Relaxed structures: amorphous Fe67Y20B13

A learned potential made each cell by melting and quenching, and DFT then relaxed it at 0 K.

A cell of the glass, with its volume free (B13Fe65Y19), relaxed in r2SCAN:
97
Lattice="11.2457 0 0 0 11.2457 0 0 0 11.2457" pbc="T T T"
Y 1.105 7.186 0.061
Y 3.798 8.946 0.296
Fe 2.554 2.569 0.366
B 0.548 2.137 0.73
Y 9.197 5.818 0.745
Fe 6.173 7.471 0.727
Fe 0.671 4.359 0.882
Fe 8.367 8.446 1.143
Y 7.468 2.904 1.173
Fe 3.058 4.722 1.452
Y 6.426 10.677 1.546
Fe 5.649 5.261 1.685
Fe 10.282 2.145 1.993
Fe 3.765 6.873 2.094
B 7.204 6.767 2.308
Y 9.685 10.602 2.474
Y 2.121 11.218 2.471
Y 4.591 2.406 2.603
Fe 1.548 2.899 2.597
Fe 10.762 7.785 2.714
Fe 1.386 5.98 2.818
Fe 1.882 8.329 2.902
Fe 7.494 4.946 3.196
Fe 7.236 8.675 3.19
Fe 4.299 8.866 3.297
Y 10.18 4.446 3.709
Fe 8.715 6.937 3.679
Fe 4.104 4.949 3.75
Fe 5.774 6.855 3.888
Fe 0.048 1.535 4.132
Fe 0.296 9.74 4.207
Fe 4.776 10.961 4.393
Y 7.961 1.87 4.46
Fe 2.71 1.646 4.572
Fe 3.101 6.9 4.615
B 5.882 9.143 4.62
Fe 6.056 4.168 4.823
Fe 7.556 10.398 4.753
Fe 9.389 8.864 4.891
B 1.271 0 5.128
Fe 2.517 9.465 5.071
Y 1.714 4.172 5.177
Fe 4.982 1.943 5.531
Y 0.288 7.367 5.628
Fe 8.143 5.762 5.742
Fe 10.156 11.204 5.657
Fe 7.191 8.011 5.857
Fe 4.474 8.322 5.853
Fe 5.365 6.025 6.243
Fe 3.244 0.192 6.335
Fe 1.086 1.567 6.341
Fe 10.197 2.572 6.304
Fe 4.203 3.99 6.55
B 8.482 9.733 6.532
B 3.027 2.288 6.806
Fe 10.42 4.907 6.973
B 10.089 9.491 7.068
Fe 0.762 10.381 7.057
Y 5.978 10.367 7.108
Y 7.137 3.51 7.42
Fe 9.129 7.557 7.401
Fe 8.698 0.527 7.528
Fe 4.84 1.559 7.884
Fe 1.096 3.491 7.864
Y 2.437 6.229 7.907
Fe 7.012 6.517 8.046
Fe 5.003 7.66 8.134
Fe 11 1.085 8.193
B 10.856 6.51 8.176
Y 2.971 9.481 8.326
Fe 2.258 1.125 8.423
Fe 11.2 8.521 8.531
Fe 9.8 3.059 8.641
Fe 8.432 9.567 8.655
B 10.375 10.409 8.686
Fe 3.516 3.189 8.845
Fe 4.96 5.236 8.764
Fe 8.976 5.384 8.954
Fe 6.877 0.089 9.546
Fe 0.059 5.03 9.607
B 10.071 7.07 9.618
Fe 6.44 2.524 9.832
B 5.868 7.044 9.885
Fe 0.825 2.53 9.963
B 8.253 3.705 10.034
Fe 7.96 7.523 10.008
Fe 6.093 9.135 9.956
Fe 2.361 4.646 10.318
Fe 6.741 5.164 10.363
Y 4.308 0.774 10.511
Y 9.231 0.795 10.547
Fe 9.897 8.954 10.548
Y 0.928 10.89 10.538
B 7.92 9.681 10.722
Fe 4.202 6.196 10.899
Fe 10.112 3.352 11.015
Fe 4.719 3.763 11.023

A cell of the glass, with its volume free (B13Fe69Y21), relaxed in r2SCAN:
103
Lattice="11.5106 0 0 0 11.5106 0 0 0 11.5106" pbc="T T T"
Y 0.457 2.818 0.09
Fe 1.905 11.478 0.208
Fe 9.583 9.144 0.335
Fe 10.99 11.309 0.529
Fe 5.91 3.522 0.568
Fe 8.743 0.334 0.73
Fe 5.071 7.904 0.695
Y 6.737 10.224 0.947
Y 11.108 6.367 0.971
Fe 8.765 2.751 1.087
B 6.98 1.685 1.19
B 4.147 4.569 1.162
Fe 3.669 9.801 1.161
Fe 3.375 2.688 1.48
Fe 8.214 7.405 1.472
Fe 1.991 4.613 1.562
Fe 5.948 5.717 1.695
B 0.801 0.67 1.881
Fe 8.356 4.98 2.059
Y 0.894 9.442 2.177
Fe 5.326 1.53 2.394
Fe 2.781 0.551 2.463
Fe 10.358 1.337 2.471
Fe 10.671 3.991 2.477
B 4.58 11.048 2.483
Fe 1.135 2.588 2.725
Y 3.198 6.702 2.76
Fe 7.888 1.009 2.975
Fe 6.885 3.33 2.968
B 8.946 2.945 3.191
Fe 4.682 4.18 3.159
Y 6.031 8.299 3.234
Y 9.251 9.955 3.164
Fe 6.188 10.982 3.763
Fe 0.662 0.25 3.936
Fe 1.089 4.894 3.939
B 4.471 0.473 3.956
Fe 6.77 5.732 3.986
Y 9.64 6.632 4.052
Fe 0.888 7.483 4.556
Y 3.154 9.887 4.551
Fe 5.947 1.877 4.771
Y 3.033 2.403 4.756
Y 10.916 2.733 4.931
Fe 8.294 4.124 4.882
Fe 8.26 1.806 5.177
Fe 10.132 11.509 5.173
Fe 0.336 9.756 5.387
Fe 5.618 4.267 5.47
Fe 5.091 6.705 5.54
B 5.862 9.961 5.494
Fe 7.708 11.024 5.485
Fe 6.972 8.357 5.717
Fe 3.173 4.979 5.82
B 1.295 5.92 5.916
Fe 4.955 0.115 6.072
Fe 2.827 7.38 6.212
Fe 10.812 5.778 6.45
B 6.747 1.079 6.624
Fe 0.96 3.964 6.656
Fe 4.731 8.876 6.807
Fe 0.617 7.787 6.94
Y 9.388 9.059 6.855
Y 1.175 0.682 6.983
Fe 4.946 2.529 7.033
Y 7.724 5.862 7.035
Fe 9.66 3.719 7.059
Fe 7.259 3.083 7.155
Fe 2.504 9.654 7.324
Fe 6.658 10.485 7.602
Y 9.203 0.885 7.826
Fe 2.806 3.268 7.887
Fe 6.625 8.088 8.012
Fe 1.478 5.699 8.07
Fe 3.789 0.465 8.189
B 11.029 4.774 8.181
Y 4.383 5.832 8.291
Fe 0.26 9.797 8.27
Fe 6.092 1.1 8.623
Fe 0.081 2.792 8.711
B 4.269 2.379 9.045
Fe 2.052 7.954 9.029
Y 10.598 7.201 9.333
Fe 5.912 3.501 9.478
Fe 2.306 10.563 9.539
B 1.741 3.986 9.558
Fe 2.313 1.771 9.685
B 0.219 4.819 9.735
Y 4.801 9.32 9.697
Fe 0.284 0.377 9.752
Fe 7.997 8.837 9.846
Y 9.119 4.054 9.868
Fe 9.909 10.32 9.85
Fe 7.549 11.134 9.884
Fe 9.752 1.388 10.463
Fe 7.379 1.947 10.616
Fe 1.849 5.811 10.632
Fe 3.564 3.775 10.652
Y 6.955 6.319 10.688
Fe 0.541 9.366 10.767
Y 4.646 0.909 11.198
Fe 4.148 6.027 11.313
Fe 2.568 8.043 11.43

A cell of the glass, with its volume free (B13Fe65Y19), relaxed in r2SCAN:
97
Lattice="11.2446 0 0 0 11.2446 0 0 0 11.2446" pbc="T T T"
B 0.521 5.561 0.399
Fe 0.597 7.763 0.614
Y 8.081 4.591 0.781
Fe 9.875 9.253 0.795
Y 1.06 11.051 0.806
Fe 2.559 6.371 1.003
Fe 8.389 7.351 0.997
Fe 4.798 5.345 1.084
Fe 3.839 10.451 1.051
Fe 4.511 7.861 1.164
Y 4.925 2.167 1.459
Fe 10.974 3.44 1.482
Y 9.22 0.976 1.635
Y 6.621 9.781 1.682
Fe 10.431 6.364 1.902
Fe 1.923 2.368 2.129
Fe 2.375 8.64 2.067
Fe 1.226 5.02 2.326
Fe 6.401 6.825 2.441
B 1.404 7.004 2.835
Fe 0.1 8.77 2.75
Fe 7.431 2.908 2.965
Fe 3.355 4.044 2.96
B 6.777 0.981 3.147
Fe 5.798 4.633 3.17
Fe 3.707 6.533 3.237
Fe 8.693 5.454 3.325
Fe 4.273 8.932 3.343
Fe 4.821 0.021 3.362
Fe 2.319 10.723 3.387
B 0.969 1.093 3.476
B 10.767 4.777 3.482
Fe 9.598 3.164 3.686
Y 8.647 8.455 3.722
Fe 11.029 10.713 4.021
B 10.653 1.503 4.136
Fe 5.38 2.31 4.184
Fe 0.799 3.122 4.167
Fe 10.959 6.78 4.229
Fe 8.622 0.989 4.343
Fe 3.002 1.812 4.28
B 5.918 9.552 4.312
Fe 1.688 5.468 4.566
Fe 1.803 8.22 4.568
Fe 5.767 7.527 4.755
B 11.027 8.84 4.861
Fe 6.649 0.047 5.043
Fe 7.108 5.565 4.965
Fe 7.49 3.092 5.357
Fe 0.984 0.895 5.636
Y 4.478 4.713 5.69
Fe 3.564 7.242 5.734
B 6.77 9.201 5.735
Y 3.898 10.323 5.83
Y 9.937 4.805 6.116
Fe 9.912 1.869 6.179
Fe 8.125 7.414 6.193
Fe 0.939 9.838 6.331
B 7.827 1.18 6.401
Y 9.254 10.141 6.4
Fe 10.759 7.659 6.548
Fe 1.512 6.326 6.738
Y 5.218 1.847 7.193
Fe 7.272 5.114 7.243
Y 1.662 3.199 7.318
Fe 6.692 10.63 7.409
Fe 7.94 2.911 7.738
Fe 11.19 0.47 7.846
Y 5.856 7.564 7.856
Fe 2.272 0.114 8.1
Fe 3.324 5.613 8.218
Y 2.759 8.433 8.154
Fe 8.654 0.738 8.315
Fe 9.061 6.966 8.286
Fe 11.154 5.726 8.464
Fe 10.372 2.694 8.593
Fe 4.572 10.668 8.626
Fe 8.811 4.776 9.132
Y 11.232 9.078 9.28
Y 5.788 4.353 9.57
Fe 0.936 1.527 9.768
Y 8 9.187 9.816
Fe 1.566 6.454 9.941
Fe 3.495 1.137 10.017
B 7.891 6.447 9.983
Fe 8.62 2.579 10.08
B 3.018 10.447 10.108
Fe 9.953 0.349 10.181
Y 6.449 0.754 10.192
Fe 4.049 6.642 10.269
Fe 10.855 4.267 10.363
Fe 4.967 9.192 10.451
Fe 10.038 6.628 10.564
Y 2.464 3.859 10.81
B 10.564 2.261 10.896
Fe 2.642 8.628 10.941
Fe 6.296 7.047 11.087

A cell of the glass, with its volume free (B13Fe69Y21), relaxed in r2SCAN:
103
Lattice="11.5974 0 0 0 11.5974 0 0 0 11.5974" pbc="T T T"
Fe 9.372 3.73 0.188
Y 1.213 8.296 0.191
B 9.242 1.626 0.375
B 7.596 1.642 0.669
Fe 3.371 3.314 0.779
Fe 10.432 5.991 0.766
Y 5.025 10.129 0.937
Y 6.182 3.704 1.043
Fe 11.051 1.487 1.307
Fe 0.389 10.771 1.422
Y 9.813 8.755 1.73
Fe 4.096 1.302 1.761
Fe 1.648 2.194 2.021
Y 1.749 5.363 2.12
B 8.741 6.607 2.129
Fe 6.511 0.953 2.152
Fe 8.69 2.279 2.307
Fe 8.721 4.681 2.328
Fe 10.915 3.752 2.358
Fe 4.479 5.323 2.573
Fe 6.728 6.154 2.567
Fe 2.462 11.027 2.624
Fe 6.976 8.389 2.764
B 0.638 0.57 2.882
Fe 10.798 6.357 3.087
Fe 0.909 8.862 3.08
Fe 3.723 3.178 3.328
Y 9.558 11.426 3.299
B 5.379 2.034 3.381
Y 3.806 8.151 3.388
Fe 6.804 10.614 3.416
Fe 4.609 0.036 3.692
B 1.683 3.245 3.818
B 9.811 4.837 4.1
Fe 2.27 1.22 4.231
Fe 11.487 2.007 4.156
Fe 8.63 6.619 4.204
Fe 1.172 6.753 4.331
Y 6.655 4.164 4.445
Fe 7.045 1.301 4.517
Fe 9.305 2.931 4.489
Fe 10.617 8.479 4.483
Fe 0.51 10.762 4.49
Fe 0.316 4.491 4.556
Fe 8.281 8.923 4.754
Fe 6.194 7.055 4.944
Fe 5.773 9.367 5.098
Fe 4.625 1.866 5.405
Y 3.427 5.15 5.485
B 5.705 11.454 5.451
Fe 9.621 0.963 5.679
B 9.076 4.602 5.707
Fe 10.636 6.097 5.653
Fe 1.644 3 5.934
Y 3.177 10.72 5.912
Fe 7.659 10.996 5.865
Fe 10.063 10.262 6.244
Fe 0.525 0.819 6.261
Y 1.083 8.254 6.427
Fe 7.932 6.183 6.464
Fe 4.32 7.971 6.45
Fe 10.746 3.197 6.577
Fe 9.673 7.895 6.671
Fe 0.835 5.191 6.974
Fe 7.451 8.633 7.011
Y 7.792 2.69 7.251
Fe 5.65 0.735 7.384
Fe 2.871 1.685 7.363
Fe 5.577 9.996 7.41
Fe 9.647 5.08 7.725
Fe 10.241 0.949 7.835
Y 5.761 6.155 8.098
Fe 2.818 6.463 8.078
Fe 7.921 11.03 8.2
Fe 0.663 2.299 8.354
Fe 11.145 6.944 8.392
Fe 2.288 4.163 8.499
B 11.529 4.49 8.698
Fe 9.592 9.285 8.707
Y 0.662 10.717 8.662
Fe 3.745 11.566 8.675
Fe 8.521 7.024 8.802
B 6.909 1.02 9.229
B 8.735 1.08 9.216
Fe 9.964 3.083 9.178
Y 4.838 2.786 9.33
Y 3.76 8.818 9.272
Fe 6.955 8.897 9.344
B 9.716 11.222 9.346
Fe 7.869 4.613 9.609
Fe 5.716 10.961 9.658
Fe 1.18 6.024 9.767
Fe 10.154 5.43 10.1
Fe 7.846 2.379 10.419
Fe 10.531 1.165 10.477
Fe 10.189 7.89 10.508
Fe 10.778 10.323 10.946
Y 3.879 5.829 11.046
Y 0.656 3.577 11.119
Y 2.32 0.562 11.196
Y 8.093 10.924 11.325
Fe 5.743 1.098 11.391
Y 7.502 6.866 11.506
